Relaxed structures from a DFT study of Pt on Ge's site in GeSi3 (P-4m2)

They can include metastable forms and reference structures, such as a clean host or a free molecule. Learned potentials proposed many of the starting structures, and made any amorphous part.

A periodic cell (Ge11PtSi36), relaxed in r2SCAN:
48
Lattice="-3.8855 -7.7711 -5.4926 3.8855 -7.7711 5.4926 -7.7711 3.8855 5.4926" pbc="T T T"
Pt -3.877 -7.756 -5.468
Si -1.935 -9.718 -2.688
Si -5.839 -5.817 -2.692
Si -1.928 -5.801 -2.686
Si -1.913 -11.694 -1.396
Si -5.845 -7.763 -1.369
Si -1.923 -7.763 -1.372
Si -5.9 -3.865 -1.367
Si -1.97 -3.845 -1.368
Ge -3.859 -11.672 -0.002
Ge -3.882 -7.756 0.009
Ge -7.92 -3.878 -0.007
Ge -3.926 -3.867 0.035
Ge -0.014 -3.769 0.018
Si 0.014 -9.767 1.391
Si -3.868 -9.719 1.381
Si -7.814 -5.82 1.4
Si -3.892 -5.826 1.418
Si 0.005 -5.788 1.392
Si -7.807 -1.937 1.39
Si -3.874 -1.921 1.418
Si 0.005 -13.71 1.523
Si 0 -1.818 1.502
Si -5.837 -9.709 2.668
Si -1.929 -9.731 2.738
Si -5.856 -5.834 2.735
Si -1.927 -5.826 2.745
Si -5.852 -1.926 2.726
Si -1.951 -1.942 2.796
Si -5.998 -11.663 3.984
Si 2.122 -7.783 3.997
Si -5.82 -7.803 4.055
Si -1.859 -7.785 4.067
Si -5.836 -3.882 4.063
Si -1.93 -3.904 4.104
Si -5.868 0.026 4.064
Ge -3.845 -7.802 5.435
Ge -7.741 -7.894 5.502
Ge 0.146 -7.781 5.465
Ge -7.755 -3.886 5.502
Ge -3.896 -3.898 5.468
Ge -3.926 0.024 5.476
Si -3.886 -5.867 6.83
Si -3.895 -1.932 6.834
Si 0.038 -5.842 6.882
Si -5.808 -5.862 8.187
Si -1.946 -5.848 8.16
Si -5.811 -1.929 8.193

A periodic cell (Ge11PtSi36, atomic moments summing to 1 μB), relaxed in r2SCAN:
48
Lattice="-3.8855 -7.7711 -5.4926 3.8855 -7.7711 5.4926 -7.7711 3.8855 5.4926" pbc="T T T"
Si -1.941 -9.709 -2.745
Si -5.835 -5.835 -2.738
Si -1.941 -11.669 -1.412
Si -5.838 -7.769 -1.387
Si -1.936 -7.772 -1.397
Si -5.822 -3.879 -1.4
Si -1.947 -3.874 -1.414
Ge -3.883 -7.764 0.001
Ge -7.775 -3.888 -0.009
Ge -3.881 -3.877 0.002
Si -0.014 -13.702 1.419
Si -3.886 -9.719 1.391
Si 0.004 -9.734 1.409
Si -7.773 -5.825 1.401
Si -3.886 -5.824 1.399
Si -0.002 -5.805 1.401
Si -7.773 -1.946 1.394
Si -3.883 -1.932 1.396
Si 0.006 -1.848 1.41
Si -5.829 -9.725 2.739
Si -1.945 -9.719 2.742
Si -5.832 -5.834 2.745
Si -1.944 -5.824 2.744
Si -9.714 -1.95 2.74
Si -5.83 -1.939 2.739
Si -1.942 -1.928 2.747
Si -5.854 -11.666 4.103
Si -5.829 -7.788 4.08
Si -1.943 -7.774 4.08
Si 1.971 -7.764 4.107
Si -5.826 -3.886 4.078
Si -1.937 -3.885 4.084
Si -5.826 0.008 4.077
Ge -7.77 -7.836 5.483
Ge -3.886 -7.78 5.483
Ge 0.006 -7.772 5.478
Ge -7.763 -3.883 5.486
Ge -3.883 -3.889 5.484
Ge 0.007 -3.889 5.485
Ge -3.897 0 5.503
Ge -7.77 0.061 5.471
Si -3.883 -5.835 6.883
Si 0.003 -5.829 6.886
Si -3.888 -1.951 6.889
Si -5.819 -5.829 8.23
Si -1.94 -5.827 8.224
Si -5.83 -1.939 8.227
Pt -3.884 -3.884 10.955

A periodic cell (Ge11PtSi36, charge +2), relaxed in r2SCAN:
48
Lattice="-3.8855 -7.7711 -5.4926 3.8855 -7.7711 5.4926 -7.7711 3.8855 5.4926" pbc="T T T"
Pt -3.874 -7.774 -5.426
Si -5.843 -5.843 -2.739
Si -1.95 -11.654 -1.379
Si -5.826 -7.777 -1.395
Si -1.958 -7.782 -1.39
Si -5.844 -3.881 -1.4
Si -1.979 -3.894 -1.407
Ge -3.888 -11.646 0.018
Ge -3.896 -7.771 0.015
Ge -7.803 -3.897 0.032
Ge -3.905 -3.894 0.013
Si -0.015 -13.576 1.394
Si -3.887 -9.716 1.421
Si -7.77 -5.846 1.415
Si -3.884 -5.834 1.41
Si 0.009 -5.848 1.444
Si -3.889 -1.952 1.405
Si -0.011 -1.988 1.395
Si -7.766 -1.935 1.403
Si 0.006 -9.688 1.45
Si -9.718 -5.823 2.737
Si -5.823 -5.825 2.749
Si -9.712 -1.971 2.727
Si -5.829 -1.952 2.741
Si -1.955 -1.937 2.742
Si -5.851 -9.693 2.754
Si -1.945 -9.714 2.761
Si -1.941 -5.825 2.753
Si -5.893 -11.648 4.116
Si -5.801 -7.763 4.092
Si -1.914 -7.769 4.09
Si 2.014 -7.759 4.142
Si -5.822 -3.887 4.087
Si -1.927 -3.891 4.095
Si -5.826 -0.01 4.077
Ge -7.78 -0.032 5.441
Ge -3.858 -7.775 5.494
Ge 0.026 -7.767 5.535
Ge -7.751 -7.742 5.466
Ge -7.764 -3.884 5.476
Ge -3.879 -3.873 5.484
Ge -3.893 0.008 5.484
Si -3.883 -5.821 6.876
Si -0.011 -5.804 6.92
Si -3.879 -1.935 6.881
Si -5.791 -5.842 8.248
Si -1.98 -5.837 8.246
Si -5.79 -1.912 8.247

A periodic cell (Ge11PtSi36, charge -2), relaxed in r2SCAN:
48
Lattice="-3.8855 -7.7711 -5.4926 3.8855 -7.7711 5.4926 -7.7711 3.8855 5.4926" pbc="T T T"
Si -3.891 -6.081 -4.056
Si -1.946 -9.726 -2.731
Si -5.817 -5.84 -2.737
Si -1.952 -5.828 -2.734
Si -1.939 -11.704 -1.432
Si -5.846 -7.777 -1.387
Si -1.92 -7.777 -1.401
Si -5.803 -3.888 -1.394
Si -1.917 -3.864 -1.417
Ge -0.02 -11.824 0.011
Ge -3.875 -7.776 -0.01
Ge 0.002 -7.784 0.007
Ge -7.757 -3.883 -0.04
Ge -3.858 -3.882 -0.003
Si 0.008 -9.794 1.375
Si -3.885 -9.733 1.375
Si -7.783 -5.817 1.394
Si -3.891 -5.836 1.394
Si -0.007 -5.78 1.369
Si -7.783 -1.959 1.395
Si -3.876 -1.932 1.392
Si 0.021 -1.724 1.422
Si -5.804 -9.767 2.733
Si -1.939 -9.738 2.729
Si 1.927 -9.707 2.725
Si -5.845 -5.85 2.748
Si 1.908 -5.87 2.728
Si -1.947 -5.836 2.735
Si -5.831 -1.938 2.741
Si -1.921 -1.938 2.747
Si -5.839 -11.683 4.106
Si -5.856 -7.819 4.076
Si -1.97 -7.79 4.072
Si 1.961 -7.788 4.09
Si -5.83 -3.894 4.081
Si -1.947 -3.897 4.08
Si -5.825 0.019 4.08
Ge -0.002 -7.803 5.422
Ge -3.911 -7.787 5.48
Ge -3.885 -3.903 5.493
Ge 0.01 -3.916 5.474
Ge -3.895 -0.013 5.516
Ge -7.761 0.131 5.503
Si 0.02 -5.876 6.86
Si -3.882 -5.85 6.898
Si -3.892 -1.965 6.908
Si -1.901 -5.815 8.211
Pt -3.89 -3.896 10.881

A periodic cell (Ge11PtSi36, charge -2, atomic moments summing to 1 μB), relaxed in r2SCAN:
48
Lattice="-3.8855 -7.7711 -5.4926 3.8855 -7.7711 5.4926 -7.7711 3.8855 5.4926" pbc="T T T"
Pt -3.881 -7.754 -5.479
Si -1.961 -9.735 -2.72
Si -5.809 -5.809 -2.73
Si -1.955 -5.787 -2.712
Si -1.918 -11.693 -1.403
Si -5.836 -7.766 -1.409
Si -1.925 -7.762 -1.415
Si -5.863 -3.874 -1.377
Si -1.932 -3.849 -1.382
Ge -0.001 -11.731 0.041
Ge -3.875 -7.761 -0.012
Ge -7.855 -3.87 -0.024
Ge -3.895 -3.868 0.014
Ge -0.005 -3.805 0.045
Si 0.014 -13.697 1.443
Si -3.88 -9.712 1.381
Si 0.006 -9.739 1.379
Si -7.805 -5.812 1.396
Si -3.89 -5.827 1.402
Si 0.006 -5.802 1.383
Si -7.805 -1.942 1.399
Si -3.867 -1.922 1.404
Si 0.01 -1.825 1.423
Si -5.825 -9.739 2.715
Si -1.936 -9.722 2.74
Si -5.85 -5.84 2.741
Si -1.935 -5.834 2.743
Si -5.838 -1.927 2.73
Si -1.919 -1.956 2.76
Si -5.955 -11.663 4.069
Si -5.851 -7.801 4.074
Si -1.914 -7.783 4.082
Si 2.092 -7.79 4.058
Si -5.829 -3.884 4.072
Si -1.944 -3.901 4.096
Si -5.855 0.021 4.077
Ge 0.097 -7.786 5.436
Ge -3.883 -7.786 5.464
Ge -7.769 -3.879 5.491
Ge -3.893 -3.9 5.494
Ge 0.016 -3.904 5.491
Ge -3.9 0.013 5.484
Si -3.891 -5.858 6.878
Si 0.029 -5.859 6.877
Si -3.896 -1.935 6.873
Si -5.837 -5.827 8.216
Si -1.926 -5.818 8.204
Si -5.835 -1.968 8.224

A periodic cell (Ge11PtSi36, charge -1, atomic moments summing to 0.5 μB), relaxed in r2SCAN:
48
Lattice="-3.8855 -7.7711 -5.4926 3.8855 -7.7711 5.4926 -7.7711 3.8855 5.4926" pbc="T T T"
Si -1.939 -9.721 -2.708
Si -5.833 -5.821 -2.72
Si -1.941 -5.806 -2.711
Si -1.929 -11.697 -1.418
Si -5.848 -7.763 -1.384
Si -1.924 -7.764 -1.391
Si -5.859 -3.869 -1.386
Si -1.949 -3.843 -1.398
Ge 0.001 -11.797 0.006
Ge -3.883 -7.76 -0.004
Ge -7.846 -3.879 -0.032
Ge -3.899 -3.872 0.008
Ge -0.007 -3.753 0.008
Si 0.003 -9.773 1.371
Si -3.884 -9.721 1.376
Si -7.801 -5.814 1.392
Si -3.896 -5.825 1.402
Si -0.011 -5.775 1.369
Si -7.8 -1.945 1.384
Si -3.875 -1.921 1.393
Si 0 -13.771 1.482
Si 0.022 -1.767 1.461
Si -5.834 -9.738 2.699
Si -1.939 -9.725 2.728
Si -5.854 -5.84 2.735
Si -1.942 -5.825 2.734
Si -5.843 -1.928 2.721
Si -1.936 -1.93 2.761
Si 2.026 -7.772 4.018
Si -5.93 -11.677 4.05
Si -5.844 -7.809 4.06
Si -1.92 -7.781 4.067
Si -5.837 -3.883 4.06
Si -1.941 -3.892 4.083
Si -5.853 0.023 4.064
Ge 0.07 -7.783 5.434
Ge -3.884 -7.789 5.451
Pt 3.859 -7.76 5.459
Ge -7.763 -3.883 5.492
Ge -3.895 -3.895 5.47
Ge 0.013 -3.9 5.476
Ge -3.916 0.011 5.487
Si -3.888 -5.853 6.855
Si 0.024 -5.851 6.864
Si -3.902 -1.943 6.86
Si -5.835 -5.836 8.188
Si -1.93 -5.829 8.18
Si -5.849 -1.944 8.19

A periodic cell (Ge11PtSi36, charge +1, atomic moments summing to 0.5 μB), relaxed in r2SCAN:
48
Lattice="-3.8855 -7.7711 -5.4926 3.8855 -7.7711 5.4926 -7.7711 3.8855 5.4926" pbc="T T T"
Pt -3.869 -7.769 -5.453
Si -1.941 -9.712 -2.726
Si -5.845 -5.832 -2.721
Si -1.936 -5.829 -2.73
Si -1.928 -11.673 -1.394
Si -5.836 -7.77 -1.384
Si -1.939 -7.772 -1.385
Si -5.875 -3.874 -1.389
Si -1.977 -3.871 -1.39
Ge -3.871 -11.658 -0.001
Ge -3.887 -7.759 0.006
Ge -7.864 -3.887 0.008
Ge -3.92 -3.879 0.019
Si -3.875 -9.716 1.391
Si 0.011 -9.727 1.416
Si -7.793 -5.832 1.402
Si -3.887 -5.828 1.41
Si 0.008 -5.818 1.413
Si -7.788 -1.936 1.393
Si -3.883 -1.935 1.407
Si -0.011 -1.905 1.449
Si -0.009 -13.639 1.455
Si -5.841 -9.7 2.701
Si -1.938 -9.723 2.743
Si -5.84 -5.829 2.736
Si -1.933 -5.826 2.744
Si -5.842 -1.94 2.729
Si -1.959 -1.94 2.77
Si -5.942 -11.654 4.036
Si -5.808 -7.783 4.065
Si -1.886 -7.778 4.073
Si 2.071 -7.772 4.064
Si -5.828 -3.886 4.069
Si -1.931 -3.899 4.096
Si -5.847 0.008 4.064
Ge -7.742 -7.819 5.478
Ge -3.85 -7.791 5.459
Ge 0.088 -7.776 5.491
Ge -7.757 -3.884 5.484
Ge -3.889 -3.888 5.473
Ge -7.783 0.043 5.47
Ge -3.911 0.016 5.475
Si -3.885 -5.847 6.848
Si -3.886 -1.934 6.85
Si 0.014 -5.824 6.889
Si -5.799 -5.856 8.214
Si -1.96 -5.845 8.194
Si -5.798 -1.92 8.214

A periodic cell (Ge23PtSi72), relaxed in r2SCAN:
96
Lattice="7.7711 0 -10.9852 3.8855 11.6566 -5.4926 7.7711 3.8855 10.9852" pbc="T T T"
Si 9.728 7.777 -12.402
Si 9.703 11.673 -12.36
Si 13.598 11.664 -12.368
Ge 7.785 3.813 -10.951
Ge 7.784 7.75 -11.006
Ge 11.651 7.775 -10.981
Ge 11.652 11.659 -10.968
Pt 7.766 0.164 -10.946
Si 7.775 5.794 -9.579
Si 11.65 5.826 -9.583
Si 7.778 9.693 -9.603
Si 11.65 9.717 -9.57
Si 15.53 13.585 -9.601
Si 7.772 1.908 -9.4
Si 5.802 1.987 -8.154
Si 9.735 1.986 -8.152
Si 5.826 5.826 -8.228
Si 9.712 5.826 -8.229
Si 9.701 9.71 -8.23
Si 13.597 9.706 -8.235
Si 13.606 13.592 -8.231
Si 5.807 7.773 -6.895
Si 9.703 7.768 -6.884
Si 13.594 7.761 -6.901
Si 5.66 11.574 -6.945
Si 13.582 11.649 -6.888
Si 9.646 11.654 -6.881
Si 5.798 3.915 -6.835
Si 9.73 3.921 -6.839
Ge 7.765 3.893 -5.467
Ge 11.676 3.895 -5.468
Ge 7.753 7.768 -5.491
Ge 11.659 7.758 -5.486
Ge 7.642 11.645 -5.502
Ge 11.62 11.645 -5.493
Ge 15.538 11.65 -5.495
Ge 3.856 3.921 -5.447
Si 3.872 1.94 -4.07
Si 7.766 1.947 -4.068
Si 7.771 5.837 -4.071
Si 11.677 5.824 -4.061
Si 3.87 5.876 -4.069
Si 7.753 9.716 -4.091
Si 11.656 9.704 -4.086
Si 15.546 9.703 -4.098
Si 3.872 9.875 -4.145
Si 11.65 13.595 -4.095
Si 15.551 13.602 -4.096
Si 9.706 9.701 -2.756
Si 13.611 9.678 -2.75
Si 5.805 9.753 -2.762
Si 9.697 13.585 -2.766
Si 13.602 13.586 -2.762
Si 17.489 13.643 -2.754
Si 5.815 1.939 -2.732
Si 5.821 5.841 -2.738
Si 9.726 5.821 -2.736
Si 13.641 5.799 -2.734
Si 17.476 9.713 -2.737
Si 13.763 3.789 -1.456
Si 1.941 3.863 -1.392
Si 5.837 3.891 -1.396
Si 9.776 3.882 -1.394
Si 13.627 7.739 -1.386
Si 5.81 7.793 -1.409
Si 9.721 7.768 -1.4
Si 9.71 11.644 -1.418
Si 13.615 11.634 -1.425
Ge 3.889 3.876 0.005
Ge 7.804 3.88 -0.006
Ge 11.783 3.872 -0.018
Ge 7.77 7.777 -0.011
Ge 11.671 7.756 -0.001
Ge 7.774 11.636 -0.003
Ge 11.666 11.625 -0.036
Ge 15.528 15.539 0.014
Si 3.847 1.933 1.406
Si 7.776 5.829 1.393
Si 11.695 5.816 1.402
Si 7.777 9.708 1.412
Si 11.666 9.704 1.397
Si 11.656 13.567 1.353
Si 5.829 5.819 2.734
Si 9.732 5.814 2.726
Si 9.727 9.698 2.744
Si 9.711 13.549 2.687
Si 13.595 13.564 2.692
Si 5.822 3.877 4.076
Si 9.717 3.876 4.076
Si 9.727 7.759 4.082
Si 9.712 11.646 4.083
Ge 7.77 3.87 5.469
Ge 7.775 7.766 5.469
Ge 11.638 11.739 5.509
Si 7.771 5.826 6.864
Si 9.68 5.807 8.239

A periodic cell (Ge23PtSi72, charge -1, atomic moments summing to 0.5 μB), relaxed in r2SCAN:
96
Lattice="7.7711 0 -10.9852 3.8855 11.6566 -5.4926 7.7711 3.8855 10.9852" pbc="T T T"
Si 9.759 9.747 -13.752
Si 9.736 7.77 -12.409
Si 9.709 11.668 -12.372
Si 13.602 11.66 -12.375
Pt 7.79 0.104 -10.957
Ge 7.794 7.751 -11.018
Ge 11.657 7.763 -10.979
Ge 7.767 11.654 -10.977
Ge 11.657 11.656 -10.973
Ge 7.757 3.815 -10.946
Si 7.77 5.801 -9.593
Si 11.645 5.816 -9.582
Si 7.788 9.689 -9.621
Si 11.657 9.713 -9.574
Si 15.549 13.602 -9.582
Si 7.699 1.888 -9.471
Si 5.79 1.99 -8.16
Si 9.683 1.954 -8.206
Si 5.83 5.825 -8.231
Si 9.702 5.817 -8.239
Si 9.703 9.71 -8.246
Si 13.604 9.716 -8.237
Si 13.607 13.599 -8.233
Si 9.711 3.892 -6.871
Si 5.814 7.768 -6.894
Si 9.698 7.771 -6.903
Si 13.596 7.77 -6.903
Si 5.675 11.528 -6.937
Si 9.66 11.648 -6.883
Si 13.592 11.659 -6.884
Si 5.791 3.912 -6.84
Ge 7.76 3.886 -5.477
Ge 11.654 3.892 -5.483
Ge 3.895 7.848 -5.45
Ge 7.76 7.767 -5.492
Ge 11.645 7.773 -5.512
Ge 7.658 11.627 -5.517
Ge 11.63 11.652 -5.495
Ge 15.551 11.667 -5.492
Ge 3.86 3.917 -5.443
Si 3.861 1.936 -4.068
Si 7.765 1.944 -4.07
Si 7.767 5.831 -4.077
Si 11.651 5.845 -4.096
Si 3.872 5.864 -4.064
Si 7.763 9.712 -4.082
Si 11.659 9.711 -4.092
Si 15.55 9.719 -4.093
Si 3.954 9.859 -4.123
Si 11.656 13.602 -4.093
Si 15.577 13.626 -4.1
Si 13.595 5.832 -2.773
Si 9.714 9.703 -2.756
Si 13.608 9.701 -2.753
Si 9.691 13.584 -2.772
Si 13.618 13.607 -2.766
Si 5.812 1.932 -2.735
Si 1.939 5.81 -2.731
Si 5.824 5.827 -2.733
Si 9.717 5.828 -2.744
Si 5.834 9.709 -2.723
Si 1.918 3.844 -1.387
Si 5.832 3.882 -1.393
Si 9.765 3.891 -1.393
Si 13.757 3.902 -1.445
Si 5.836 7.769 -1.38
Si 9.72 7.771 -1.397
Si 13.612 7.76 -1.399
Si 9.711 11.65 -1.416
Si 13.616 11.656 -1.426
Ge 3.877 3.865 0
Ge 7.799 3.886 -0.005
Ge 11.77 3.898 -0.03
Ge 7.785 7.773 0.016
Ge 11.666 7.77 0
Ge 11.666 11.646 -0.032
Ge 7.775 11.658 0.001
Si 3.835 1.918 1.397
Si 7.778 5.828 1.411
Si 11.676 5.828 1.407
Si 7.786 9.726 1.417
Si 11.668 9.721 1.399
Si 11.659 13.582 1.371
Si 5.823 5.819 2.738
Si 9.727 5.83 2.742
Si 9.727 13.614 2.727
Si 13.62 13.551 2.68
Si 9.733 9.735 2.756
Si 5.814 3.875 4.078
Si 9.718 3.889 4.086
Si 9.725 7.784 4.09
Si 9.736 11.688 4.103
Ge 7.765 3.878 5.474
Ge 7.774 7.777 5.475
Si 7.762 5.837 6.872
Si 9.674 5.773 8.253

A periodic cell (Ge23PtSi72), relaxed in r2SCAN:
96
Lattice="7.7711 0 -10.9852 3.8855 11.6566 -5.4926 7.7711 3.8855 10.9852" pbc="T T T"
Si 9.707 9.724 -13.696
Si 9.712 7.759 -12.38
Si 13.605 11.657 -12.352
Si 9.695 11.66 -12.348
Pt 7.779 0.068 -10.978
Ge 7.769 7.727 -10.982
Ge 11.647 7.771 -10.971
Ge 11.652 11.659 -10.965
Ge 7.778 3.766 -10.947
Si 7.765 5.775 -9.572
Si 11.65 5.822 -9.575
Si 7.773 9.687 -9.592
Si 11.646 9.715 -9.568
Si 15.532 13.589 -9.595
Si 7.765 1.828 -9.432
Si 5.807 1.959 -8.166
Si 9.727 1.96 -8.166
Si 5.822 5.831 -8.226
Si 9.707 5.829 -8.227
Si 9.697 9.716 -8.228
Si 13.595 9.714 -8.236
Si 13.606 13.599 -8.231
Si 5.673 11.621 -6.994
Si 5.817 3.913 -6.86
Si 9.719 3.908 -6.856
Si 5.805 7.782 -6.891
Si 9.702 7.772 -6.89
Si 13.596 7.765 -6.905
Si 9.642 11.656 -6.885
Si 13.581 11.653 -6.891
Ge 3.878 3.93 -5.473
Ge 7.766 3.895 -5.467
Ge 11.668 3.892 -5.476
Ge 7.755 7.771 -5.492
Ge 11.654 7.77 -5.5
Ge 3.872 7.886 -5.47
Ge 11.619 11.649 -5.491
Ge 7.632 11.652 -5.51
Ge 15.538 11.655 -5.493
Si 7.767 1.945 -4.071
Si 3.886 1.965 -4.087
Si 7.774 5.835 -4.072
Si 11.662 5.833 -4.088
Si 3.876 5.892 -4.071
Si 7.741 9.716 -4.094
Si 11.652 9.701 -4.088
Si 15.544 9.702 -4.1
Si 11.655 13.591 -4.093
Si 15.564 13.601 -4.095
Si 3.877 9.877 -4.043
Si 13.62 5.83 -2.774
Si 9.696 9.707 -2.759
Si 9.698 13.59 -2.761
Si 13.612 13.591 -2.758
Si 5.818 1.947 -2.732
Si 5.827 5.845 -2.735
Si 9.727 5.827 -2.736
Si 5.822 9.73 -2.717
Si 13.608 9.689 -2.749
Si 17.473 9.706 -2.735
Si 13.761 3.849 -1.493
Si 1.939 3.86 -1.396
Si 5.837 3.892 -1.397
Si 9.78 3.883 -1.395
Si 13.619 7.742 -1.392
Si 5.821 7.775 -1.383
Si 9.711 7.77 -1.4
Si 9.707 11.644 -1.419
Si 13.614 11.637 -1.421
Ge 3.888 3.881 0.007
Ge 7.807 3.883 -0.003
Ge 11.792 3.875 -0.022
Ge 7.772 7.771 0.012
Ge 11.663 7.758 -0.003
Ge 7.781 11.642 0.009
Ge 11.66 11.628 -0.038
Ge 15.524 15.54 0.022
Si 3.85 1.93 1.403
Si 7.782 5.819 1.404
Si 11.691 5.811 1.396
Si 7.778 9.708 1.418
Si 11.665 9.703 1.394
Si 11.656 13.563 1.353
Si 5.83 5.821 2.741
Si 9.737 5.819 2.734
Si 9.729 9.718 2.748
Si 9.719 13.573 2.693
Si 13.591 13.565 2.694
Si 5.822 3.874 4.08
Si 9.719 3.876 4.078
Si 9.733 7.768 4.075
Si 9.717 11.666 4.086
Ge 7.772 3.873 5.474
Ge 7.779 7.775 5.461
Si 7.77 5.834 6.853
Si 9.696 5.83 8.206

A periodic cell (Ge23PtSi72, charge +2), relaxed in r2SCAN:
96
Lattice="7.7711 0 -10.9852 3.8855 11.6566 -5.4926 7.7711 3.8855 10.9852" pbc="T T T"
Si 9.724 7.771 -12.396
Si 9.714 11.655 -12.379
Si 13.607 11.658 -12.372
Ge 11.651 7.772 -10.986
Ge 11.659 11.655 -10.982
Si 7.769 1.908 -9.602
Si 7.774 5.816 -9.58
Si 11.659 5.823 -9.591
Si 7.777 9.714 -9.582
Si 11.653 9.712 -9.584
Si 15.538 13.611 -9.58
Si 9.725 1.918 -8.248
Si 9.718 5.82 -8.25
Si 9.712 9.699 -8.236
Si 13.595 9.711 -8.244
Si 13.603 13.591 -8.234
Si 5.836 3.881 -6.901
Si 9.699 3.885 -6.905
Si 5.837 7.755 -6.901
Si 9.715 7.755 -6.891
Si 13.601 7.77 -6.904
Si 13.584 11.647 -6.899
Si 5.799 11.652 -6.892
Si 9.702 11.651 -6.914
Ge 7.768 3.874 -5.495
Ge 11.663 3.873 -5.513
Ge 7.773 7.762 -5.496
Ge 11.668 7.766 -5.495
Ge 15.531 11.649 -5.5
Ge 7.755 11.653 -5.479
Ge 11.639 11.654 -5.492
Si 3.89 1.933 -4.084
Si 7.775 1.937 -4.089
Si 3.89 5.829 -4.084
Si 7.778 5.821 -4.098
Si 11.646 5.81 -4.102
Si 3.891 9.736 -4.099
Si 7.773 9.701 -4.097
Si 11.652 9.708 -4.098
Si 15.538 9.709 -4.098
Si 11.652 13.597 -4.097
Si 15.537 13.584 -4.095
Si 5.837 5.829 -2.756
Si 13.614 5.839 -2.758
Si 9.716 9.712 -2.753
Si 13.597 9.715 -2.76
Si 17.479 9.719 -2.758
Si 9.716 13.595 -2.751
Si 13.593 13.597 -2.753
Si 17.472 13.62 -2.755
Si 5.83 1.947 -2.744
Si 9.72 5.828 -2.748
Si 5.845 9.731 -2.746
Si 1.953 3.89 -1.408
Si 5.841 3.889 -1.406
Si 9.726 3.883 -1.419
Si 13.63 3.89 -1.393
Si 5.813 7.763 -1.408
Si 9.712 7.773 -1.41
Si 13.585 7.774 -1.413
Si 9.713 11.653 -1.411
Si 13.595 11.653 -1.415
Ge 3.895 3.885 -0.007
Ge 7.788 3.886 0.001
Ge 11.671 3.88 0.02
Ge 7.77 7.775 -0.015
Ge 11.652 7.771 -0.004
Ge 15.538 7.758 -0.033
Ge 11.655 11.649 -0.01
Ge 7.79 11.655 0.012
Ge 15.532 11.652 -0.016
Si 3.889 1.946 1.395
Si 7.763 5.83 1.39
Si 11.65 5.832 1.397
Si 7.766 9.707 1.398
Si 11.649 9.713 1.396
Si 11.653 13.594 1.387
Si 5.827 5.831 2.738
Si 9.705 5.829 2.737
Si 13.582 5.806 2.739
Si 9.71 9.709 2.737
Si 13.592 9.701 2.73
Si 9.733 13.587 2.748
Si 13.577 13.579 2.743
Si 5.83 3.885 4.072
Si 9.705 3.885 4.075
Si 9.71 7.769 4.079
Si 9.703 11.648 4.086
Ge 7.766 3.881 5.483
Ge 11.641 3.883 5.487
Ge 7.77 7.773 5.482
Ge 11.644 7.766 5.484
Ge 11.657 11.665 5.466
Pt 11.657 15.535 5.488
Si 7.771 5.825 6.877
Si 9.691 5.84 8.237

A periodic cell (Ge23PtSi72, charge -1, atomic moments summing to 0.5 μB), relaxed in r2SCAN:
96
Lattice="7.7711 0 -10.9852 3.8855 11.6566 -5.4926 7.7711 3.8855 10.9852" pbc="T T T"
Si 9.706 5.809 -13.716
Si 9.75 9.73 -13.73
Si 9.722 7.766 -12.403
Si 9.705 11.662 -12.371
Si 13.605 11.654 -12.368
Pt 7.793 0.048 -10.976
Ge 7.785 7.738 -11.002
Ge 11.652 7.766 -10.978
Ge 7.768 11.654 -10.973
Ge 11.655 11.658 -10.973
Ge 7.756 3.793 -10.942
Si 7.765 5.795 -9.587
Si 11.644 5.816 -9.582
Si 7.786 9.683 -9.614
Si 11.655 9.711 -9.574
Si 15.554 13.604 -9.574
Si 7.69 1.837 -9.492
Si 9.675 1.938 -8.218
Si 5.795 1.98 -8.164
Si 5.828 5.831 -8.227
Si 9.702 5.823 -8.233
Si 9.703 9.715 -8.242
Si 13.603 9.719 -8.237
Si 5.685 11.565 -6.965
Si 5.802 3.916 -6.853
Si 9.708 3.882 -6.884
Si 5.815 7.776 -6.897
Si 9.699 7.773 -6.903
Si 13.595 7.77 -6.904
Si 9.662 11.65 -6.887
Si 13.595 11.66 -6.89
Ge 3.871 3.919 -5.457
Ge 7.765 3.891 -5.476
Ge 11.653 3.891 -5.486
Ge 7.76 7.77 -5.491
Ge 11.644 7.78 -5.51
Ge 3.897 7.863 -5.452
Ge 7.657 11.636 -5.524
Ge 11.632 11.656 -5.497
Ge 15.553 11.667 -5.494
Si 7.77 1.943 -4.074
Si 3.872 1.95 -4.08
Si 7.77 5.83 -4.075
Si 11.646 5.844 -4.107
Si 3.875 5.873 -4.07
Si 7.753 9.713 -4.089
Si 11.656 9.71 -4.092
Si 15.547 9.713 -4.098
Si 3.946 9.859 -4.064
Si 11.657 13.598 -4.092
Si 15.58 13.619 -4.101
Si 13.591 5.849 -2.787
Si 9.704 9.71 -2.758
Si 13.621 13.608 -2.763
Si 5.818 1.938 -2.737
Si 9.724 1.95 -2.739
Si 5.825 5.832 -2.731
Si 9.72 5.83 -2.741
Si 5.841 9.7 -2.702
Si 13.607 9.71 -2.75
Si 1.919 3.845 -1.393
Si 5.83 3.881 -1.397
Si 9.762 3.889 -1.391
Si 13.752 3.939 -1.445
Si 5.841 7.759 -1.371
Si 9.717 7.773 -1.4
Si 13.612 7.762 -1.405
Si 9.706 11.649 -1.415
Si 13.612 11.658 -1.421
Ge 3.875 3.869 0.001
Ge 7.792 3.888 -0.002
Ge 11.767 3.901 -0.029
Ge 7.785 7.767 0.023
Ge 11.665 7.769 -0.001
Ge 11.659 11.647 -0.027
Ge 7.777 11.66 0.013
Si 3.837 1.916 1.395
Si 7.78 5.82 1.415
Si 11.675 5.824 1.405
Si 7.786 9.717 1.417
Si 11.665 9.714 1.398
Si 11.662 13.58 1.372
Si 5.804 1.932 2.726
Si 5.823 5.823 2.742
Si 9.729 5.831 2.746
Si 9.739 13.633 2.74
Si 13.622 13.557 2.684
Si 9.732 9.74 2.758
Si 5.816 3.875 4.078
Si 9.72 3.886 4.085
Si 9.727 7.784 4.084
Si 9.74 11.692 4.097
Ge 7.767 3.88 5.476
Ge 7.775 7.777 5.474
Si 7.767 5.833 6.868
Si 9.69 5.789 8.236
